Relaxed structures from a DFT study of atomic Cl adsorbed on bare amorphous Al2O3

They can include metastable forms and reference structures, such as a clean host or a free molecule. Learned potentials proposed many of the starting structures, and made any amorphous part.

A slab (Al36ClH6O57, net moment 1 μB), relaxed in r2SCAN+rVV10 with the first 52 atoms held:
100
Lattice="10.3634 0 0 -0.0736 10.699 0 0 0 27" pbc="T T F"
H 0.559 4.656 5
H 9.607 0.713 5.199
H 5.632 10.403 5.731
O 0.467 5.129 5.829
O 9.748 10.666 5.761
H 9.216 6.821 6.071
O 5.081 10.394 6.52
H 5.85 3.325 6.611
H 1.074 0.032 6.696
O 8.667 6.339 6.703
O 9.895 2.857 6.856
O 7.309 9.059 6.923
O 7.394 1.112 7.008
O 5.21 2.731 7.013
O 2.407 3.369 7.13
Al 9.449 4.684 7.081
Al 1.776 5.05 7.104
O 2.843 6.349 7.106
Al 8.641 10.293 7.097
O 1.708 0.529 7.281
Al 1.059 2.227 7.485
Al 5.694 1.061 7.626
O 7.882 4.029 7.639
O 9.609 8.793 7.656
Al 8.473 2.212 7.85
Al 5.698 9.097 7.78
Al 8.071 7.673 7.858
O 3.776 9.044 8.201
Al 3.864 3.176 8.336
O 0.419 4.942 8.326
O 9.387 0.712 8.424
Al 3.141 7.388 8.432
O 4.031 1.361 8.509
O 6.329 7.542 8.528
Al 2.936 10.63 8.5
O 5.972 10.427 8.972
Al 6.879 4.149 9.114
O 0.801 2.328 9.245
O 5.134 4.168 9.174
Al 10.305 8.272 9.16
O 1.593 7.613 9.329
O 9.011 7.104 9.36
O 7.605 2.534 9.503
O 2.728 4.054 9.619
Al 0.226 0.58 9.739
O 4.096 6.629 9.674
Al 0.954 4.024 9.782
O 1.936 10.629 9.955
O 7.274 5.504 10.122
Al 5.875 6.843 10.183
O 9.971 9.604 10.252
Al 4.009 4.947 10.604
Al 5.887 10.114 10.677
Al 8.957 6.041 10.774
Al 8.098 1.831 10.998
O 10.146 4.618 11.003
Al 1.827 7.173 11.05
O 6.285 8.394 11.143
O 9.779 1.374 11.177
O 7.253 0.367 11.477
O 0.097 7.334 11.485
O 4.398 10.541 11.541
O 2.456 5.628 11.621
O 5.208 5.95 11.649
O 4.574 3.471 11.686
Al 2.522 10.357 11.699
O 2.534 8.514 11.925
Al 10.096 9.011 11.934
O 2.334 1.494 12.222
O 7.584 2.803 12.418
Al 0.584 1.373 12.532
O 8.527 5.838 12.502
O 0.761 10.314 12.551
Al 3.492 2.63 12.822
Al 5.915 3.249 12.834
Al 6.894 8.339 12.816
O 8.538 9.038 12.787
Al 9.907 4.651 12.889
Al 7.795 10.619 13.138
O 0.001 2.892 13.194
Al 4.846 0.042 13.321
Al 2.388 5.389 13.392
Al 5.099 6.057 13.367
O 4.998 1.802 13.507
O 6.271 9.855 13.59
Al 2.672 8.378 13.748
O 2.997 3.885 13.848
O 0.713 5.582 13.821
Al 8.737 2.636 13.879
O 6.072 4.643 13.904
O 3.523 6.718 13.897
O 6.457 7.064 13.855
O 3.402 9.934 13.922
Al 7.664 5.661 14.077
O 8.697 0.969 14.158
O 8.691 4.25 14.428
O 1.148 8.147 14.484
O 8.757 6.846 15.011
Al 0.172 6.852 14.958
Cl 0.123 6.122 16.978
